Relaxed structures: P-1 Mg2V2O7(001) on F-43m GaSb(110)

4 cells of Mg2V2O7(001) on 4 of GaSb(110), with [010] along [1-1-1]; the film is strained by +3.1% and −2.1% in the plane and −0.5% along its normal. The learned potential PET-MAD placed the film on the substrate, for up to three pairs of terminations. DFT then relaxed up to 6 Å on each side of the interface, with the rest of the substrate held and the rest of the film rigid, and the same atoms of each slab alone.

The interface (44 Ga, 32 Mg, 112 O, 44 Sb and 32 V atoms), relaxed in r2SCAN+rVV10:
264
Lattice="8.6404 6.1097 0 -8.6404 6.1097 0 0 0 57.6" pbc="T T F"
Sb -2.166 1.736 7.213
Sb 2.155 1.736 7.213
Sb -2.166 7.846 7.213
Sb 2.155 7.846 7.213
Ga -0.007 0.458 7.992
Ga -4.328 6.568 7.992
Ga -0.007 6.568 7.992
Ga 4.313 6.568 7.992
Ga -2.155 3.026 9.55
Ga 2.165 3.026 9.55
Ga -2.155 9.136 9.55
Ga 2.165 9.136 9.55
Sb -4.317 4.568 9.678
Sb 0.003 4.568 9.678
Sb 4.323 4.568 9.678
Sb 0.003 10.677 9.678
Ga 0.003 0.015 11.821
Sb -2.157 1.552 11.785
Sb 2.163 1.552 11.785
Ga -4.317 6.124 11.821
Ga 0.003 6.124 11.821
Ga 4.323 6.124 11.821
Sb -2.157 7.662 11.785
Sb 2.163 7.662 11.785
Ga -2.16 3.055 13.967
Ga 2.16 3.055 13.967
Sb -4.32 4.582 13.967
Sb 0 4.582 13.967
Sb 4.32 4.582 13.967
Ga -2.16 9.165 13.967
Ga 2.16 9.165 13.967
Sb 0 10.692 13.967
Ga 0 0 16.127
Sb -2.16 1.527 16.127
Sb 2.16 1.527 16.127
Ga -4.32 6.11 16.127
Ga 0 6.11 16.127
Ga 4.32 6.11 16.127
Sb -2.16 7.637 16.127
Sb 2.16 7.637 16.127
Ga -2.16 3.055 18.287
Ga 2.16 3.055 18.287
Sb -4.32 4.582 18.287
Sb 0 4.582 18.287
Sb 4.32 4.582 18.287
Ga -2.16 9.165 18.287
Ga 2.16 9.165 18.287
Sb 0 10.692 18.287
Ga 0 0 20.447
Sb -2.16 1.527 20.447
Sb 2.16 1.527 20.447
Ga -4.32 6.11 20.447
Ga 0 6.11 20.447
Ga 4.32 6.11 20.447
Sb -2.16 7.637 20.447
Sb 2.16 7.637 20.447
Ga -2.16 3.055 22.607
Ga 2.16 3.055 22.607
Sb -4.32 4.582 22.607
Sb 0 4.582 22.607
Sb 4.32 4.582 22.607
Ga -2.16 9.165 22.607
Ga 2.16 9.165 22.607
Sb 0 10.692 22.607
Ga 0 0.011 24.749
Sb -6.455 7.623 24.747
Sb 6.47 7.623 24.73
Ga -4.32 6.069 24.814
Ga 0.013 6.129 24.774
Ga 4.332 6.078 24.801
Sb -2.168 7.63 24.792
Sb 2.178 7.635 24.765
Ga 2.222 3.049 26.886
Ga -2.14 3.053 26.852
Sb 0.036 4.522 26.873
Sb -0.016 10.664 26.9
Sb -4.341 4.535 27.001
Sb 4.36 4.605 27.02
Ga -2.176 9.124 26.996
Ga 2.125 9.121 26.954
Ga 0.036 0.506 28.492
Ga 4.417 6.48 28.94
Ga -4.384 6.257 29.049
Ga -0.025 5.987 29.06
Sb 2.081 7.641 29.118
Sb 2.208 1.788 29.186
Sb -2.082 1.886 29.193
Sb -2.097 7.581 29.175
O -0.489 5.02 30.794
O 4.241 6.037 30.835
O -4.321 5.507 30.972
O -7.056 5.734 31.093
O -2.804 9.775 31.188
O 2.075 4.308 31.414
O -0.119 9.16 31.362
Mg -2.334 5.615 31.582
Mg -0.006 0.667 31.746
Mg 4.001 4.08 31.729
Mg 1.665 8.527 31.73
O 6.706 6.542 31.812
V 0.541 4.15 31.949
V -1.66 8.782 31.871
V -5.74 5.339 32.007
V 5.126 6.552 32.233
O 0.231 2.524 32.287
O -1.948 7.184 32.659
O 2.668 9.902 32.692
O -2.407 4.18 32.898
O 1.88 7.026 32.944
O -4.684 8.591 32.892
O 4.714 5.247 33.237
O 4.804 7.964 33.305
O 0.041 11.807 33.345
O -5.776 6.226 33.543
O 0.482 4.767 33.641
O -1.482 9.454 33.657
V -3.002 3.232 34.111
V -5.143 7.787 34.238
V 1.321 6.248 34.29
V -0.741 10.856 34.429
Mg -1.826 7.592 34.697
Mg 0.308 2.942 34.87
Mg -6.131 4.413 34.872
O 2.317 2.64 35.038
O -1.668 2.687 35.028
O -4.101 4.164 35.052
Mg 4.654 5.867 35.091
O 0.192 7.253 35.071
O 6.691 5.684 35.226
O -3.788 7.397 35.183
O 2.639 5.83 35.278
O 0.571 10.371 35.424
O -1.903 5.763 36.133
O 2.425 8.784 36.117
O 0.245 1.239 36.164
O 4.526 4.19 36.172
O 0.578 4.384 36.29
O -5.884 5.953 36.259
O 4.911 7.463 36.282
O -1.595 8.965 36.299
Mg 2.603 4.134 36.552
Mg -3.877 5.661 36.552
Mg 6.923 7.189 36.552
Mg 0.443 8.716 36.552
V -0.588 5.337 37.113
V -7.068 6.865 37.113
V 3.732 8.392 37.113
V -2.748 9.92 37.113
O 2.256 2.274 37.835
O -4.224 3.802 37.835
O 6.577 5.329 37.835
O 0.096 6.857 37.835
O -1.087 4.461 38.407
O -7.567 5.989 38.407
O 3.233 7.516 38.407
O -3.247 9.044 38.407
O -1.602 1.591 38.538
O 2.718 4.646 38.538
O -3.762 6.173 38.538
O 0.558 9.228 38.538
V 2.376 3.17 39.386
V -4.104 4.698 39.386
V 6.696 6.225 39.386
V 0.216 7.752 39.386
Mg -1.121 3.081 39.815
Mg 3.199 6.136 39.815
Mg -3.281 7.664 39.815
Mg 1.039 10.718 39.815
O 0.857 3.161 40.061
O -5.624 4.688 40.061
O 5.177 6.216 40.061
O -1.303 7.743 40.061
O -3.044 3.593 40.325
O 1.276 6.648 40.325
O -5.205 8.175 40.325
O -0.884 11.23 40.325
O -1.413 1.387 41.068
O 2.907 4.442 41.068
O -3.574 5.969 41.068
O 0.747 9.024 41.068
O -0.995 4.869 41.329
O -7.475 6.397 41.329
O 3.325 7.924 41.329
O -3.155 9.451 41.329
Mg 0.985 4.953 41.574
Mg -5.495 6.48 41.574
Mg 5.305 8.008 41.574
Mg -1.175 9.535 41.574
V -0.354 0.281 42.006
V 3.967 3.336 42.006
V -2.514 4.864 42.006
V 1.806 7.918 42.006
O -2.861 3.39 42.853
O 1.459 6.444 42.853
O -5.021 7.972 42.853
O -0.701 11.027 42.853
O 0.949 3.577 42.986
O -5.531 5.105 42.986
O 5.269 6.632 42.986
O -1.211 8.16 42.986
O -0.224 1.177 43.554
O 4.096 4.232 43.554
O -2.385 5.759 43.554
O 1.936 8.814 43.554
V 0.447 2.7 44.278
V 4.767 5.755 44.278
V -1.713 7.282 44.278
V 2.607 10.337 44.278
Mg -2.744 3.901 44.842
Mg 1.576 6.955 44.842
Mg -4.904 8.483 44.842
Mg -0.584 11.538 44.842
O -0.755 3.611 45.099
O -7.235 5.138 45.099
O 3.566 6.666 45.099
O -2.915 8.193 45.099
O 1.762 2.293 45.268
O -4.718 3.821 45.268
O 6.082 5.348 45.268
O -0.398 6.876 45.268
O -2.85 2.22 46.113
O 1.47 5.275 46.113
O -5.01 6.803 46.113
O -0.69 9.857 46.113
O -0.326 0.822 46.26
O 3.995 3.877 46.26
O -2.486 5.404 46.26
O 1.835 8.459 46.26
Mg -0.484 5.139 46.574
Mg -6.964 6.666 46.574
Mg 3.837 8.194 46.574
Mg -2.644 9.721 46.574
V -1.479 1.82 47.044
V 2.841 4.875 47.044
V -3.639 6.403 47.044
V 0.681 9.457 47.044
O -0.728 3.303 47.73
O 3.592 6.358 47.73
O -2.888 7.885 47.73
O 1.432 10.94 47.73
O 2.291 4.059 48.342
O -4.189 5.586 48.342
O 6.611 7.114 48.342
O 0.131 8.641 48.342
O -0.472 5.648 48.767
O -6.952 7.175 48.767
O 3.848 8.703 48.767
O -2.632 10.23 48.767
V -0.808 4.066 49.368
V -7.289 5.593 49.368
V 3.512 7.121 49.368
V -2.969 8.648 49.368
Mg 2.191 2.706 49.701
Mg -4.289 4.234 49.701
Mg 6.512 5.761 49.701
Mg 0.031 7.288 49.701
O -2.334 3.98 50.058
O 1.986 7.035 50.058
O -4.494 8.563 50.058
O -0.174 11.617 50.058
O 0.404 3.425 50.326
O -6.076 4.953 50.326
O 4.725 6.48 50.326
O -1.756 8.008 50.326

The strained slab of P-1 Mg2V2O7(001) alone (32 Mg, 112 O and 32 V atoms), relaxed in r2SCAN+rVV10:
176
Lattice="8.6404 6.1097 0 -8.6404 6.1097 0 0 0 33.6" pbc="T T F"
O -0.539 4.606 7.167
O -7.019 6.134 7.167
O 3.781 7.661 7.167
O -2.699 9.188 7.167
O 2.195 4.048 7.436
O -4.285 5.576 7.436
O 6.516 7.103 7.436
O 0.035 8.63 7.436
Mg -0.168 0.744 7.786
Mg 4.152 3.799 7.786
Mg -2.329 5.326 7.786
Mg 1.992 8.381 7.786
V 0.67 3.963 8.129
V -5.81 5.49 8.129
V 4.99 7.018 8.129
V -1.49 8.545 8.129
O 0.334 2.379 8.729
O 4.654 5.434 8.729
O -1.826 6.962 8.729
O 2.494 10.016 8.729
O -2.429 3.966 9.14
O 1.892 7.021 9.14
O -4.589 8.548 9.14
O -0.268 11.603 9.14
O 0.596 4.729 9.764
O -5.884 6.256 9.764
O 4.916 7.784 9.764
O -1.564 9.311 9.764
V -2.976 3.16 10.448
V 1.344 6.215 10.448
V -5.136 7.742 10.448
V -0.816 10.797 10.448
Mg 0.349 2.894 10.927
Mg -6.131 4.421 10.927
Mg 4.67 5.949 10.927
Mg -1.811 7.476 10.927
O 2.355 2.635 11.234
O -4.125 4.162 11.234
O 6.676 5.69 11.234
O 0.195 7.217 11.234
O -1.608 2.755 11.379
O 2.713 5.81 11.379
O -3.768 7.337 11.379
O 0.553 10.392 11.379
O 0.265 1.171 12.23
O 4.586 4.226 12.23
O -1.895 5.753 12.23
O 2.425 8.808 12.23
O 0.601 4.409 12.393
O -5.879 5.936 12.393
O 4.921 7.464 12.393
O -1.559 8.991 12.393
Mg 2.619 4.141 12.655
Mg -3.861 5.668 12.655
Mg 6.939 7.195 12.655
Mg 0.459 8.723 12.655
V -0.572 5.344 13.216
V -7.052 6.871 13.216
V 3.748 8.399 13.216
V -2.732 9.926 13.216
O 2.272 2.281 13.938
O -4.208 3.808 13.938
O 6.592 5.336 13.938
O 0.112 6.863 13.938
O -1.071 4.468 14.511
O -7.551 5.995 14.511
O 3.249 7.523 14.511
O -3.231 9.05 14.511
O -1.586 1.598 14.641
O 2.734 4.652 14.641
O -3.746 6.18 14.641
O 0.574 9.235 14.641
V 2.392 3.177 15.49
V -4.088 4.704 15.49
V 6.712 6.232 15.49
V 0.232 7.759 15.49
Mg -1.105 3.088 15.918
Mg 3.215 6.143 15.918
Mg -3.265 7.67 15.918
Mg 1.055 10.725 15.918
O 0.873 3.167 16.164
O -5.608 4.695 16.164
O 5.193 6.222 16.164
O -1.287 7.75 16.164
O -3.029 3.6 16.429
O 1.292 6.655 16.429
O -5.189 8.182 16.429
O -0.868 11.237 16.429
O -1.397 1.393 17.171
O 2.923 4.448 17.171
O -3.558 5.976 17.171
O 0.763 9.031 17.171
O -0.979 4.876 17.432
O -7.459 6.403 17.432
O 3.341 7.931 17.432
O -3.139 9.458 17.432
Mg 1.001 4.959 17.677
Mg -5.479 6.487 17.677
Mg 5.321 8.014 17.677
Mg -1.159 9.541 17.677
V -0.338 0.288 18.11
V 3.983 3.343 18.11
V -2.498 4.87 18.11
V 1.823 7.925 18.11
O -2.845 3.396 18.957
O 1.475 6.451 18.957
O -5.005 7.978 18.957
O -0.685 11.033 18.957
O 0.965 3.584 19.09
O -5.515 5.112 19.09
O 5.285 6.639 19.09
O -1.195 8.166 19.09
O -0.208 1.184 19.658
O 4.112 4.239 19.658
O -2.368 5.766 19.658
O 1.952 8.821 19.658
V 0.463 2.707 20.382
V 4.783 5.762 20.382
V -1.697 7.289 20.382
V 2.623 10.344 20.382
Mg -2.728 3.907 20.945
Mg 1.592 6.962 20.945
Mg -4.888 8.489 20.945
Mg -0.568 11.544 20.945
O -0.739 3.617 21.202
O -7.219 5.145 21.202
O 3.582 6.672 21.202
O -2.899 8.2 21.202
O 1.778 2.3 21.371
O -4.702 3.828 21.371
O 6.098 5.355 21.371
O -0.382 6.882 21.371
O -2.834 2.227 22.217
O 1.486 5.282 22.217
O -4.994 6.809 22.217
O -0.674 9.864 22.217
O -0.31 0.829 22.363
O 4.011 3.883 22.363
O -2.47 5.411 22.363
O 1.851 8.466 22.363
Mg -0.468 5.145 22.678
Mg -6.948 6.673 22.678
Mg 3.853 8.2 22.678
Mg -2.628 9.727 22.678
V -1.463 1.827 23.147
V 2.857 4.882 23.147
V -3.623 6.409 23.147
V 0.697 9.464 23.147
O -0.712 3.309 23.833
O 3.608 6.364 23.833
O -2.872 7.892 23.833
O 1.448 10.947 23.833
O 2.307 4.066 24.446
O -4.173 5.593 24.446
O 6.627 7.12 24.446
O 0.147 8.648 24.446
O -0.456 5.654 24.87
O -6.936 7.182 24.87
O 3.864 8.709 24.87
O -2.616 10.237 24.87
V -0.793 4.073 25.472
V -7.273 5.6 25.472
V 3.528 7.127 25.472
V -2.953 8.655 25.472
Mg 2.207 2.713 25.804
Mg -4.273 4.24 25.804
Mg 6.528 5.768 25.804
Mg 0.047 7.295 25.804
O -2.318 3.987 26.162
O 2.002 7.042 26.162
O -4.478 8.569 26.162
O -0.158 11.624 26.162
O 0.42 3.432 26.43
O -6.06 4.959 26.43
O 4.741 6.487 26.43
O -1.74 8.014 26.43
